Relaxed structures from a DFT study of these cases:
- an O vacancy with added N near the interface of amorphous Al2O3 on amorphous SiO2
- an O vacancy near the interface of amorphous Al2O3 on amorphous SiO2

They can include metastable forms and reference structures, such as a clean host or a free molecule. Learned potentials proposed many of the starting structures, and made any amorphous part.

A periodic cell (Al52NO147Si35, charge +3), relaxed in r2SCAN:
235
Lattice="11 0 0 0 11 0 0 0 24.3453" pbc="T T T"
Al 2.395 8.313 0.044
Al 5.324 1.015 0.106
Al 2.472 2.915 0.197
O 2.908 6.301 0.249
Si 7.104 7.417 0.209
O 4.191 8.671 0.348
O 1.043 1.924 0.356
Si 8.895 5.16 0.406
O 4.067 2.195 0.538
Al 5.994 4.82 0.561
O 2.345 10.227 0.58
Al 0.862 0.178 0.677
Al 10.525 2.813 0.779
O 9.448 1.535 1.079
O 7.641 4.347 1.161
O 6.052 6.547 1.172
Al 9.838 7.749 1.203
O 8.076 8.294 1.223
Al 3.817 10 1.552
O 5.092 0.202 1.728
O 9.507 6.022 1.685
O 1.886 7.935 1.722
O 2.578 3.668 1.883
Al 2.411 6.263 1.973
O 5.408 4.137 2.09
Al 4.146 2.959 2.196
Al 8.451 1.226 2.394
O 10.899 3.549 2.362
O 0.638 10.859 2.452
O 10.513 8.552 2.557
O 7.453 10.827 2.717
Al 7.388 9.088 2.763
Al 1.267 9.182 2.812
Al 7.064 4.092 2.946
Al 5.439 6.795 2.887
Al 10.399 5.168 2.973
O 1.218 5.536 3.05
O 5.778 8.481 2.965
O 7.078 2.256 3.076
O 3.064 9.872 3.146
Al 5.912 0.844 3.211
O 3.721 6.4 3.257
Al 1.432 3.694 3.365
O 4.403 1.99 3.653
Al 0.304 0.829 3.84
O 9.581 1.344 3.824
O 8.689 4.248 3.767
O 1.584 1.995 4.03
O 6.374 5.647 3.954
O 8.368 8.458 4.057
O 10.065 6.35 4.221
Al 10.178 8.083 4.292
O 0.964 8.602 4.488
O 2.817 4.037 4.569
Al 3.863 10.276 4.631
O 5.537 10.877 4.688
Al 9.413 2.825 4.753
Al 3.094 5.737 4.829
Al 3.148 2.265 4.98
O 10.896 3.822 4.955
Al 9.162 5.351 5.301
O 0.197 10.894 5.398
O 2.98 0.493 5.607
O 3.564 8.805 5.595
Al 6.259 6 5.743
Al 7.952 8.355 5.768
Al 1.87 8.375 5.926
O 1.958 6.617 6.039
O 8.061 10.233 6.002
O 4.368 5.771 6.095
O 8.034 6.445 6.129
O 6.148 7.802 6.085
O 9.795 8.223 6.136
Al 6.511 0.081 6.186
Al 9.598 0.1 6.227
O 8.695 3.817 6.178
O 9.946 1.845 6.359
Al 1.539 0.118 6.542
O 6.858 1.667 6.645
O 6.222 4.417 6.69
O 10.346 5.517 6.745
O 3.544 2.845 6.816
Al 10.606 3.635 6.769
Al 4.771 8.577 6.831
Al 7.375 3.192 7.125
Al 4.538 4.288 7.113
Al 0.985 5.861 7.26
O 1.66 9.514 7.35
O 5.641 10.036 7.251
O 1.328 4.169 7.489
Al 9.565 6.998 7.503
O 1.244 1.409 7.699
O 9.844 10.921 7.995
Al 2.276 2.812 8.127
O 0.277 7.079 8.374
Al 10.598 1.459 8.475
O 10.136 3.176 8.479
O 8.658 8.286 8.45
O 4.019 8.698 8.466
O 8.725 5.866 8.828
O 7.488 3.475 8.914
O 4.525 4.197 8.932
Al 2.471 9.378 8.985
Al 5.682 9.659 9.006
Al 8.866 9.911 9.061
O 7.259 10.48 9.314
Al 9.072 4.218 9.408
Al 7.788 7.204 9.529
O 2.405 5.673 9.633
O 5.025 0.185 9.704
O 6.198 7.994 9.724
O 2.013 2.737 9.896
Al 6.074 3.826 9.866
O 2.438 10.841 9.951
Al 0.445 7.163 10.123
O 10.914 1.081 10.211
N 1.3 5.404 10.231
O 1.892 8.201 10.294
Al 6.656 0.72 10.509
Al 4.03 5.208 10.464
O 9.574 9.952 10.637
O 5.81 5.335 10.711
Al 1.659 1.211 10.82
O 8.319 1.29 10.839
O 9.824 4.255 10.964
O 5.971 2.513 11.06
Al 4.067 10.863 11.126
Si 9.656 0.459 11.164
O 4.027 6.846 11.203
O 7.814 6.901 11.242
Al 1.463 3.829 11.34
O 10.294 7.466 11.29
Al 5.925 7.103 11.374
Si 2.941 8.004 11.621
O 3.288 4.125 11.715
O 3.777 9.308 11.766
O 5.822 10.995 11.95
O 3.082 0.988 12.07
O 0.945 2.356 12.218
O 7.635 4.029 12.299
Si 9.066 7.207 12.281
O 1.006 5.188 12.41
Si 9.202 4.375 12.466
Si 6.456 3.017 12.614
O 10.125 0.652 12.693
O 2.064 7.519 12.865
O 6.026 7.871 12.919
O 9.3 5.84 13.105
O 5.292 3.887 13.327
O 8.6 8.37 13.272
Si 10.761 1.991 13.359
O 9.84 3.289 13.44
Si 3.693 4.021 13.353
Si 6.099 0.304 13.531
O 6.876 1.742 13.499
Si 1.68 6.112 13.593
Si 3.211 1.101 13.731
Si 7.101 8.502 13.946
O 3.064 2.695 14.02
O 3.057 5.334 14.037
O 4.647 0.554 14.184
O 6.899 10.11 14.198
O 2.094 0.183 14.408
O 0.624 6.345 14.742
O 0.138 1.693 14.873
O 7.07 7.774 15.363
Si 1.05 0.572 15.614
O 0.211 10.326 16.127
Si 10.952 6.463 16.227
O 9.75 5.4 16.434
O 10.352 7.949 16.432
O 1.879 1.24 16.791
Si 6.846 7.812 16.968
O 1.139 6.175 17.259
O 5.384 7.195 17.263
Si 10.662 9.302 17.266
O 7.016 9.38 17.442
O 8.117 1.141 17.641
O 7.801 6.699 17.64
O 1.661 3.642 17.672
Si 8.825 5.464 17.788
O 3.141 8.166 17.888
O 8.176 3.965 17.97
O 9.408 9.925 18.039
Si 1.862 2.122 18.138
Si 7.936 10.556 18.156
Si 1.852 5.133 18.257
O 3.417 5.557 18.26
Si 4.186 6.993 18.297
O 0.703 8.977 18.435
Si 7.987 2.479 18.625
O 3.28 1.943 18.894
O 9.778 5.972 19
Si 2.206 8.923 18.958
O 2.737 10.414 19.145
O 0.724 1.552 19.168
O 6.504 2.263 19.276
O 1.13 5.149 19.715
O 7.316 10.766 19.653
O 4.67 7.184 19.849
Si 3.337 0.682 19.918
O 9.044 2.374 19.876
Si 6.33 0.942 20.22
O 4.839 0.366 20.297
Si 10.687 5.641 20.298
O 2.301 8.089 20.348
Si 0.764 1.259 20.783
O 9.74 4.621 21.116
Si 3.627 7.487 21.056
O 2.334 1.015 21.173
Si 9.617 3.045 21.246
O 10.849 0.03 21.282
O 0.015 6.749 21.394
O 0.13 2.531 21.545
O 6.607 1.376 21.731
O 3.329 6.183 21.954
O 4.274 8.608 22.032
O 9.873 8.856 22.159
O 8.677 2.692 22.516
Si 10.024 10.407 22.541
Si -0.001 7.777 22.614
O 8.569 0.069 22.778
Si 7.726 1.437 22.876
O 1.494 8.288 22.951
O 2.446 4.065 23.306
Si 3.414 5.337 23.311
Si 5.024 9.144 23.317
O 5.054 10.718 23.382
O 6.451 8.379 23.485
O 4.946 4.871 23.594
O 7.96 6.202 23.876
O 10.775 10.443 23.963
O 10.477 7.238 24.063
O 10.009 4.202 24.207
O 6.899 1.677 24.26

A periodic cell (Al52NO147Si35, charge +4, net moment 1 μB), relaxed in r2SCAN:
235
Lattice="11 0 0 0 11 0 0 0 24.3453" pbc="T T T"
Al 5.287 1.012 0.135
Al 2.427 8.284 0.067
Al 2.46 2.94 0.225
O 2.905 6.297 0.246
Si 7.099 7.399 0.216
O 1.048 1.923 0.373
Si 8.879 5.13 0.404
O 4.22 8.649 0.359
O 4.039 2.196 0.57
Al 5.976 4.804 0.572
O 2.381 10.196 0.587
Al 0.919 0.172 0.69
Al 10.516 2.8 0.784
O 9.396 1.546 1.032
O 7.628 4.336 1.164
O 6.044 6.533 1.171
Al 9.816 7.742 1.228
O 8.063 8.278 1.238
O 9.543 6.003 1.645
Al 3.845 9.955 1.592
O 5.085 0.194 1.742
O 1.883 7.906 1.728
O 2.57 3.72 1.892
Al 2.405 6.221 1.986
O 5.398 4.133 2.102
Al 4.122 2.974 2.228
O 10.895 3.549 2.345
Al 8.445 1.223 2.382
O 0.654 10.844 2.446
O 10.508 8.553 2.561
O 7.445 10.826 2.707
Al 7.368 9.09 2.773
Al 1.27 9.158 2.825
Al 5.431 6.789 2.894
O 5.75 8.485 2.938
Al 7.054 4.088 2.959
Al 10.385 5.157 2.983
O 7.074 2.253 3.079
O 1.197 5.538 3.071
Al 5.906 0.847 3.224
O 3.061 9.848 3.165
O 3.717 6.384 3.262
Al 1.402 3.697 3.403
O 4.398 1.988 3.666
O 8.689 4.247 3.747
Al 0.309 0.812 3.84
O 9.597 1.347 3.773
O 1.585 1.986 4.023
O 6.375 5.648 3.957
O 8.351 8.46 4.061
O 10.025 6.356 4.204
Al 10.167 8.084 4.302
O 0.958 8.583 4.496
O 2.812 4.03 4.578
Al 9.417 2.819 4.724
Al 3.858 10.268 4.651
O 5.534 10.87 4.693
Al 3.094 5.73 4.842
O 10.902 3.832 4.916
Al 3.141 2.259 4.994
Al 9.146 5.354 5.301
O 0.191 10.877 5.396
O 2.969 0.487 5.614
O 3.557 8.795 5.607
Al 6.255 5.996 5.754
Al 7.947 8.355 5.777
Al 1.863 8.363 5.939
O 1.958 6.605 6.044
O 8.066 10.233 6.008
O 4.369 5.762 6.103
O 8.028 6.443 6.146
O 6.142 7.8 6.075
O 9.791 8.214 6.135
Al 6.512 0.077 6.193
Al 9.595 0.115 6.23
O 8.693 3.813 6.155
O 9.954 1.855 6.282
Al 1.528 0.109 6.547
O 6.865 1.664 6.644
Al 10.6 3.612 6.747
O 6.224 4.409 6.693
O 10.342 5.504 6.731
O 3.54 2.837 6.823
Al 4.77 8.568 6.837
Al 7.386 3.187 7.123
Al 4.542 4.274 7.12
Al 0.979 5.841 7.255
O 5.643 10.027 7.252
O 1.655 9.508 7.358
O 1.313 4.146 7.475
Al 9.563 6.985 7.499
O 1.239 1.398 7.709
O 9.839 10.95 7.997
Al 2.269 2.805 8.134
O 0.275 7.068 8.363
O 8.666 8.28 8.447
Al 10.625 1.447 8.536
O 10.122 3.144 8.46
O 4.024 8.692 8.472
O 8.742 5.856 8.837
O 7.498 3.471 8.914
O 4.527 4.184 8.938
Al 2.481 9.384 8.986
Al 5.69 9.649 9.007
Al 8.87 9.909 9.053
O 7.265 10.477 9.307
Al 9.086 4.204 9.409
Al 7.802 7.197 9.53
O 2.407 5.643 9.582
O 5.029 0.164 9.713
O 6.21 7.985 9.72
O 1.983 2.743 9.906
Al 6.083 3.818 9.864
O 2.446 10.842 9.962
Al 0.443 7.184 10.107
O 10.926 1.054 10.249
N 1.32 5.42 10.206
O 1.897 8.198 10.279
Al 6.661 0.708 10.511
Al 4.037 5.199 10.463
O 9.584 9.923 10.63
O 5.813 5.327 10.71
Al 1.675 1.208 10.844
O 8.328 1.258 10.862
O 5.975 2.497 11.05
O 9.873 4.227 10.958
Al 4.075 10.846 11.137
Si 9.661 0.421 11.187
O 4.028 6.844 11.18
O 7.821 6.887 11.242
O 10.306 7.433 11.298
Al 1.438 3.83 11.366
Al 5.929 7.095 11.363
Si 2.936 7.99 11.616
O 3.278 4.133 11.716
O 3.757 9.3 11.793
O 5.829 10.983 11.955
O 3.108 0.992 12.076
O 0.952 2.33 12.239
O 7.655 4.01 12.246
Si 9.072 7.18 12.282
Si 9.222 4.349 12.454
O 0.975 5.107 12.497
Si 6.468 3.014 12.596
O 10.134 0.61 12.715
O 2.042 7.471 12.831
O 6.031 7.877 12.903
O 9.301 5.811 13.106
O 5.308 3.896 13.303
Si 3.707 4.028 13.348
O 8.614 8.348 13.275
Si 10.76 1.963 13.365
O 9.819 3.247 13.437
Si 6.115 0.305 13.531
O 6.886 1.746 13.493
Si 1.676 6.08 13.601
Si 3.238 1.108 13.733
Si 7.109 8.504 13.924
O 3.09 2.7 14.027
O 3.075 5.338 14.047
O 4.668 0.552 14.198
O 6.923 10.111 14.193
O 2.119 0.192 14.416
O 0.646 6.377 14.767
O 0.135 1.68 14.886
O 7.063 7.775 15.348
Si 1.072 0.575 15.61
O 0.262 10.315 16.143
Si 10.954 6.487 16.227
O 9.759 5.412 16.441
O 10.326 7.96 16.453
O 1.886 1.257 16.797
Si 6.852 7.835 16.943
O 1.125 6.223 17.29
O 5.386 7.239 17.272
Si 10.67 9.313 17.268
O 7.038 9.399 17.419
O 8.101 1.164 17.626
O 7.793 6.715 17.633
O 1.684 3.682 17.651
Si 8.813 5.476 17.77
O 3.144 8.194 17.907
O 8.145 3.985 17.95
O 9.427 9.972 18.035
Si 1.879 2.164 18.115
Si 7.945 10.575 18.134
Si 1.858 5.167 18.251
O 3.421 5.591 18.265
Si 4.197 7.02 18.311
O 0.688 8.967 18.46
Si 7.97 2.501 18.599
O 3.287 1.968 18.891
O 9.741 5.961 19.016
Si 2.193 8.937 18.976
O 0.726 1.638 19.165
O 2.694 10.442 19.154
O 6.5 2.271 19.281
O 7.323 10.774 19.634
O 1.133 5.165 19.712
O 9.039 2.421 19.848
Si 3.333 0.705 19.907
O 4.678 7.208 19.86
Si 6.324 0.931 20.2
O 4.832 0.354 20.27
Si 10.696 5.666 20.286
O 2.308 8.104 20.363
Si 0.773 1.308 20.759
O 9.777 4.638 21.134
Si 3.638 7.494 21.073
O 10.815 0.095 21.245
O 2.329 1.048 21.165
Si 9.579 3.068 21.234
O 10.998 6.79 21.374
O 0.081 2.523 21.579
O 6.59 1.36 21.715
O 3.331 6.181 21.951
O 4.276 8.615 22.048
O 9.932 8.93 22.095
O 8.598 2.731 22.47
Si 10.039 10.478 22.544
Si 0.022 7.814 22.597
O 8.579 0.115 22.781
Si 7.687 1.456 22.885
O 1.52 8.266 22.962
O 2.437 4.062 23.303
Si 3.413 5.329 23.311
Si 5.042 9.14 23.332
O 5.08 10.715 23.389
O 6.469 8.367 23.479
O 4.941 4.856 23.593
O 7.965 6.193 23.877
O 10.832 10.498 23.923
O 10.413 7.354 24.024
O 6.848 1.706 24.245
O 9.984 4.17 24.178

A periodic cell (Al52NO147Si35, charge +2, net moment 1 μB), relaxed in r2SCAN:
235
Lattice="11 0 0 0 11 0 0 0 24.3453" pbc="T T T"
Al 5.314 1.02 0.117
Al 2.393 8.327 0.061
Al 2.46 2.92 0.212
Si 7.1 7.427 0.24
O 1.031 1.926 0.347
O 2.902 6.309 0.271
Si 8.88 5.163 0.425
O 4.192 8.676 0.363
O 4.061 2.202 0.542
Al 5.971 4.834 0.58
O 2.356 10.24 0.577
Al 0.869 0.181 0.686
Al 10.509 2.813 0.772
O 9.421 1.537 1.055
O 7.617 4.354 1.165
O 6.036 6.559 1.189
Al 9.832 7.744 1.252
O 8.07 8.295 1.262
Al 3.815 10.002 1.569
O 5.087 0.203 1.731
O 9.504 6.013 1.701
O 1.878 7.951 1.732
O 2.559 3.648 1.894
Al 2.396 6.279 1.999
O 5.385 4.147 2.1
Al 4.131 2.961 2.211
O 10.887 3.538 2.349
Al 8.43 1.234 2.378
O 0.651 10.862 2.458
O 10.511 8.572 2.59
O 7.443 10.828 2.724
Al 7.382 9.089 2.807
Al 1.269 9.181 2.848
Al 5.419 6.8 2.914
Al 7.049 4.102 2.961
Al 10.374 5.14 3.007
O 1.195 5.533 3.033
O 5.766 8.486 2.987
O 7.052 2.259 3.058
Al 5.898 0.845 3.22
O 3.067 9.862 3.157
O 3.7 6.406 3.288
Al 1.411 3.701 3.378
O 4.385 1.978 3.654
Al 0.28 0.825 3.847
O 9.566 1.356 3.789
O 8.672 4.245 3.764
O 6.367 5.65 3.948
O 1.546 2.003 4.058
O 8.367 8.457 4.09
O 10.06 6.363 4.219
Al 10.187 8.086 4.325
O 0.994 8.555 4.509
O 2.814 4.029 4.563
Al 9.42 2.842 4.732
Al 3.864 10.243 4.652
O 5.534 10.876 4.696
O 10.871 3.904 4.893
Al 3.089 5.723 4.877
Al 3.128 2.247 4.983
Al 9.254 5.357 5.361
O 0.168 10.848 5.377
O 2.953 0.461 5.585
O 3.568 8.765 5.604
Al 6.295 5.974 5.746
Al 7.981 8.324 5.814
Al 1.871 8.314 5.969
O 8.079 10.215 6.017
O 4.4 5.734 6.094
O 8.061 6.42 6.132
O 1.984 6.568 6.134
O 6.167 7.773 6.115
O 9.823 8.206 6.149
Al 6.532 0.066 6.186
Al 9.586 0.146 6.219
O 10.028 1.873 6.249
O 8.744 3.825 6.195
Al 1.516 0.08 6.523
O 6.962 1.642 6.622
O 6.25 4.361 6.639
Al 10.652 3.629 6.75
O 3.572 2.784 6.78
O 10.44 5.515 6.812
Al 4.779 8.551 6.84
Al 7.425 3.181 7.13
Al 4.568 4.226 7.072
O 5.633 10.03 7.234
O 1.659 9.496 7.348
O 1.337 4.049 7.39
Al 1.12 5.803 7.486
Al 9.653 7.003 7.54
O 1.268 1.35 7.708
O 9.831 10.975 7.982
Al 2.305 2.768 8.119
O 0.285 7.14 8.404
O 8.65 8.289 8.419
Al 10.658 1.447 8.534
O 10.128 3.133 8.457
O 4.021 8.696 8.466
O 8.76 5.868 8.84
O 7.499 3.485 8.912
O 4.535 4.122 8.872
Al 2.468 9.382 8.983
Al 5.688 9.653 8.992
Al 8.863 9.918 9.027
O 2.382 5.596 9.245
O 7.26 10.505 9.271
Al 9.1 4.211 9.399
Al 7.807 7.203 9.523
O 5.016 0.139 9.72
O 6.219 8.008 9.708
Al 6.057 3.826 9.845
O 1.989 2.732 9.877
O 2.448 10.838 9.966
O 10.927 1.03 10.237
N 1.342 5.448 10.165
Al 0.481 7.142 10.156
Al 3.935 5.254 10.303
O 1.888 8.231 10.278
Al 6.652 0.704 10.507
O 5.745 5.356 10.617
O 9.565 9.909 10.608
Al 1.68 1.23 10.835
O 8.323 1.236 10.882
O 9.896 4.229 10.943
O 5.968 2.485 11.015
O 4 6.873 11.114
Al 4.051 10.815 11.142
Si 9.665 0.401 11.179
O 7.791 6.866 11.232
Al 1.416 3.908 11.334
Al 5.89 7.084 11.331
O 10.277 7.412 11.292
O 3.273 4.191 11.643
Si 2.902 7.98 11.613
O 3.698 9.3 11.868
O 5.818 10.972 11.948
O 3.117 1.002 12.062
O 0.945 2.335 12.191
O 7.65 4.014 12.164
Si 9.046 7.156 12.274
Si 9.226 4.332 12.431
Si 6.469 3.019 12.551
O 10.169 0.578 12.7
O 0.917 4.937 12.668
O 1.963 7.379 12.752
O 6.004 7.864 12.88
O 9.27 5.788 13.104
O 5.31 3.912 13.238
Si 10.771 1.962 13.325
Si 3.705 4.071 13.271
O 8.581 8.322 13.269
O 9.74 3.176 13.394
Si 6.109 0.313 13.517
O 6.882 1.755 13.461
Si 1.638 6.011 13.607
Si 3.242 1.143 13.714
Si 7.074 8.491 13.913
O 3.099 2.739 13.966
O 3.112 5.372 14.011
O 4.671 0.586 14.191
O 6.904 10.106 14.174
O 2.131 0.226 14.413
O 0.696 6.422 14.817
O 0.149 1.709 14.852
O 7.013 7.782 15.346
Si 1.073 0.608 15.6
O 0.245 10.356 16.133
Si 10.976 6.512 16.259
O 9.78 5.434 16.461
O 10.344 7.988 16.465
O 1.883 1.29 16.786
Si 6.839 7.832 16.953
O 1.123 6.237 17.344
O 5.386 7.213 17.297
Si 10.671 9.349 17.272
O 7.028 9.404 17.421
O 8.099 1.179 17.628
O 7.809 6.729 17.622
O 1.643 3.681 17.692
Si 8.835 5.501 17.795
O 3.14 8.185 17.907
O 8.18 4 17.976
O 9.416 9.988 18.032
Si 1.853 2.156 18.137
Si 7.932 10.59 18.136
Si 1.837 5.163 18.299
O 3.406 5.577 18.303
Si 4.181 7.012 18.321
O 0.701 9.028 18.455
Si 7.982 2.511 18.62
O 3.27 1.978 18.901
O 9.758 6.008 19.033
Si 2.205 8.949 18.97
O 2.752 10.436 19.146
O 0.719 1.565 19.161
O 6.502 2.299 19.279
O 7.301 10.792 19.631
O 1.109 5.15 19.756
Si 3.332 0.713 19.918
O 9.04 2.389 19.871
O 4.662 7.205 19.875
Si 6.329 0.971 20.214
O 4.834 0.408 20.302
Si 10.665 5.654 20.328
O 2.294 8.117 20.363
Si 0.754 1.282 20.777
O 9.7 4.634 21.128
Si 3.613 7.504 21.077
O 2.322 1.032 21.172
Si 9.609 3.055 21.246
O 10.825 0.067 21.279
O 0.005 6.739 21.442
O 0.134 2.568 21.527
O 6.618 1.387 21.726
O 3.31 6.197 21.97
O 4.272 8.615 22.053
O 9.89 8.872 22.15
O 8.69 2.673 22.52
Si 10.023 10.421 22.542
Si 10.998 7.792 22.642
O 8.556 0.054 22.788
Si 7.725 1.431 22.883
O 1.5 8.292 22.963
O 2.439 4.074 23.322
Si 3.402 5.349 23.33
Si 5.026 9.152 23.336
O 5.057 10.726 23.384
O 6.455 8.392 23.51
O 4.938 4.888 23.6
O 7.959 6.221 23.898
O 10.789 10.464 23.952
O 10.471 7.285 24.096
O 9.986 4.206 24.205
O 6.889 1.679 24.258

A periodic cell (Al52NO147Si35, charge +3), relaxed in r2SCAN:
235
Lattice="11 0 0 0 11 0 0 0 24.3453" pbc="T T T"
Al 2.398 8.305 0.045
Al 5.322 1.01 0.11
Al 2.476 2.917 0.198
O 2.909 6.297 0.245
Si 7.107 7.411 0.208
O 1.051 1.923 0.365
Si 8.899 5.153 0.403
O 4.196 8.66 0.352
O 4.067 2.191 0.543
Al 5.999 4.815 0.559
O 2.351 10.218 0.582
Al 0.874 0.176 0.678
Al 10.531 2.809 0.781
O 9.447 1.536 1.078
O 7.645 4.341 1.16
O 6.056 6.542 1.171
Al 9.84 7.743 1.202
O 8.078 8.289 1.223
Al 3.823 9.989 1.556
O 5.094 0.196 1.732
O 9.513 6.016 1.681
O 1.888 7.925 1.722
O 2.584 3.678 1.882
Al 2.414 6.251 1.971
O 5.413 4.135 2.088
Al 4.148 2.96 2.198
Al 8.454 1.223 2.394
O 10.903 3.548 2.363
O 0.641 10.853 2.451
O 10.515 8.547 2.555
O 7.456 10.824 2.717
Al 7.389 9.085 2.762
Al 1.27 9.175 2.811
Al 7.068 4.088 2.946
Al 5.442 6.79 2.885
Al 10.401 5.165 2.973
O 5.78 8.477 2.962
O 7.081 2.253 3.077
O 1.22 5.535 3.055
O 3.067 9.864 3.148
Al 5.914 0.841 3.212
O 3.724 6.394 3.256
Al 1.434 3.692 3.367
O 4.405 1.989 3.654
Al 0.308 0.824 3.838
O 9.585 1.341 3.822
O 8.693 4.244 3.766
O 1.589 1.991 4.026
O 6.378 5.644 3.953
O 8.369 8.455 4.057
O 10.064 6.347 4.22
Al 10.179 8.08 4.292
O 0.964 8.598 4.489
O 2.819 4.033 4.571
Al 3.864 10.272 4.633
O 5.538 10.874 4.688
Al 9.415 2.821 4.754
Al 3.094 5.734 4.827
Al 3.15 2.262 4.981
O 10.899 3.816 4.957
Al 9.161 5.348 5.301
O 0.199 10.892 5.399
O 2.981 0.49 5.608
O 3.565 8.801 5.597
Al 6.26 5.998 5.743
Al 7.953 8.352 5.768
Al 1.87 8.372 5.927
O 1.959 6.614 6.039
O 8.062 10.231 6.002
O 4.369 5.768 6.094
O 8.035 6.442 6.13
O 6.149 7.799 6.084
O 9.796 8.22 6.136
Al 6.512 0.079 6.187
Al 9.6 0.096 6.228
O 8.696 3.813 6.177
O 9.946 1.841 6.361
Al 1.541 0.116 6.543
O 6.856 1.665 6.647
O 6.223 4.415 6.691
O 10.346 5.514 6.744
O 3.545 2.842 6.816
Al 10.607 3.631 6.77
Al 4.772 8.574 6.832
Al 7.376 3.189 7.126
Al 4.539 4.285 7.113
Al 0.985 5.857 7.26
O 5.643 10.032 7.252
O 1.661 9.511 7.35
O 1.329 4.166 7.49
Al 9.566 6.995 7.503
O 1.245 1.407 7.7
O 9.845 10.917 7.996
Al 2.277 2.809 8.129
O 0.278 7.076 8.373
Al 10.598 1.456 8.475
O 10.136 3.173 8.48
O 8.659 8.283 8.451
O 4.019 8.696 8.467
O 8.726 5.862 8.828
O 7.488 3.472 8.915
O 4.525 4.194 8.932
Al 2.471 9.376 8.986
Al 5.682 9.657 9.008
Al 8.866 9.907 9.062
O 7.259 10.476 9.316
Al 9.072 4.216 9.409
Al 7.789 7.2 9.528
O 2.405 5.668 9.632
O 5.025 0.182 9.705
O 6.199 7.99 9.723
O 2.013 2.735 9.898
Al 6.074 3.824 9.866
O 2.438 10.84 9.953
Al 0.446 7.159 10.122
O 10.913 1.079 10.212
N 1.3 5.402 10.232
O 1.892 8.199 10.293
Al 6.656 0.718 10.51
Al 4.029 5.205 10.463
O 9.574 9.95 10.638
O 5.809 5.332 10.711
Al 1.658 1.209 10.822
O 8.318 1.288 10.841
O 9.824 4.253 10.964
O 5.969 2.511 11.061
Al 4.067 10.862 11.127
Si 9.655 0.457 11.165
O 4.026 6.843 11.204
O 7.814 6.897 11.241
Al 1.463 3.828 11.341
O 10.293 7.463 11.287
Al 5.925 7.101 11.373
Si 2.941 8.001 11.62
O 3.287 4.123 11.716
O 3.779 9.305 11.764
O 5.82 10.996 11.951
O 3.08 0.984 12.074
O 0.944 2.354 12.22
O 7.635 4.029 12.297
Si 9.066 7.205 12.279
O 1.006 5.187 12.411
Si 9.201 4.374 12.466
Si 6.455 3.018 12.614
O 10.125 0.65 12.693
O 2.064 7.519 12.865
O 6.026 7.872 12.916
O 9.3 5.839 13.105
O 5.292 3.889 13.327
O 8.601 8.37 13.268
Si 10.76 1.99 13.36
O 9.837 3.287 13.441
Si 3.693 4.022 13.354
Si 6.1 0.305 13.532
O 6.876 1.743 13.499
Si 1.678 6.112 13.593
Si 3.212 1.101 13.735
Si 7.102 8.503 13.941
O 3.065 2.695 14.021
O 3.055 5.334 14.038
O 4.648 0.554 14.187
O 6.901 10.111 14.196
O 2.097 0.186 14.42
O 0.62 6.349 14.739
O 0.135 1.691 14.873
O 7.072 7.774 15.358
Si 1.048 0.575 15.621
O 0.216 10.323 16.131
Si 10.945 6.468 16.223
O 9.748 5.401 16.434
O 10.338 7.952 16.426
O 1.864 1.25 16.802
Si 6.848 7.817 16.962
O 1.137 6.193 17.255
O 5.382 7.21 17.258
Si 10.659 9.3 17.266
O 7.022 9.386 17.433
O 8.114 1.146 17.642
O 7.797 6.7 17.636
O 1.674 3.661 17.661
Si 8.822 5.466 17.786
O 3.153 8.201 17.899
O 8.171 3.968 17.972
O 9.411 9.934 18.04
Si 1.861 2.143 18.14
Si 7.937 10.56 18.153
Si 1.854 5.151 18.251
O 3.415 5.584 18.257
Si 4.189 7.017 18.297
O 0.696 8.958 18.433
Si 7.981 2.482 18.627
O 3.282 1.952 18.889
O 9.774 5.978 18.995
Si 2.196 8.932 18.968
O 0.722 1.601 19.183
O 2.686 10.435 19.174
O 6.5 2.263 19.28
O 7.312 10.765 19.649
O 1.131 5.159 19.708
O 4.676 7.195 19.85
Si 3.328 0.699 19.922
O 9.037 2.379 19.879
Si 6.322 0.936 20.215
O 4.83 0.356 20.279
Si 10.688 5.651 20.292
O 2.302 8.087 20.35
Si 0.764 1.278 20.792
O 9.748 4.628 21.111
Si 3.629 7.487 21.055
O 2.339 1.059 21.182
O 10.876 0.018 21.262
Si 9.598 3.056 21.251
O 0.01 6.762 21.386
O 0.095 2.516 21.582
O 6.589 1.358 21.732
O 3.334 6.178 21.949
O 4.271 8.605 22.037
O 9.873 8.868 22.163
O 8.623 2.737 22.505
Si 10.04 10.421 22.528
Si 10.997 7.784 22.612
O 8.597 0.109 22.755
Si 7.716 1.451 22.868
O 1.494 8.286 22.953
O 2.45 4.06 23.301
Si 3.418 5.333 23.307
Si 5.025 9.138 23.32
O 5.051 10.711 23.388
O 6.455 8.374 23.483
O 4.949 4.866 23.593
O 7.962 6.196 23.874
O 10.79 10.458 23.95
O 10.472 7.24 24.058
O 10.015 4.194 24.204
O 6.895 1.673 24.258
